Relaxed crystal structures

InF3 (Pm-3m), relaxed in r2SCAN:
{"group": "Pm-3m", "cell": {"a": 4.136}, "sites": [["In", "1a", 0, 0, 0], ["F", "3d", 0.5, 0, 0]]}

InF3 (Imma), relaxed in r2SCAN:
{"group": "Imma", "cell": {"a": 5.854, "b": 7.907, "c": 5.571}, "sites": [["In", "4a", 0, 0, 0], ["F", "4e", 0, 0.25, 0.115], ["F", "8g", 0.25, -0.0575, 0.25]]}

Cs2InF5 (P4/mmm), relaxed in r2SCAN:
{"group": "P4/mmm", "cell": {"a": 6.665, "c": 4.247}, "sites": [["In", "1a", 0, 0, 0], ["Cs", "2e", 0, 0.5, 0.5], ["F", "1b", 0, 0, 0.5], ["F", "4j", 0.218, 0.218, 0]]}

Cs3InF6 (Fm-3m), relaxed in r2SCAN:
{"group": "Fm-3m", "cell": {"a": 9.728}, "sites": [["Cs", "8c", 0.25, 0.25, 0.25], ["Cs", "4a", 0, 0, 0], ["In", "4b", 0.5, 0.5, 0.5], ["F", "24e", 0.2865, 0, 0]]}

Cs2InF5 (Cmmm), relaxed in r2SCAN:
{"group": "Cmmm", "cell": {"a": 11.692, "b": 7.028, "c": 4.182}, "sites": [["In", "2a", 0, 0, 0], ["Cs", "4h", 0.3049, 0, 0.5], ["F", "2d", 0, 0, 0.5], ["F", "8p", 0.1268, 0.2051, 0]]}
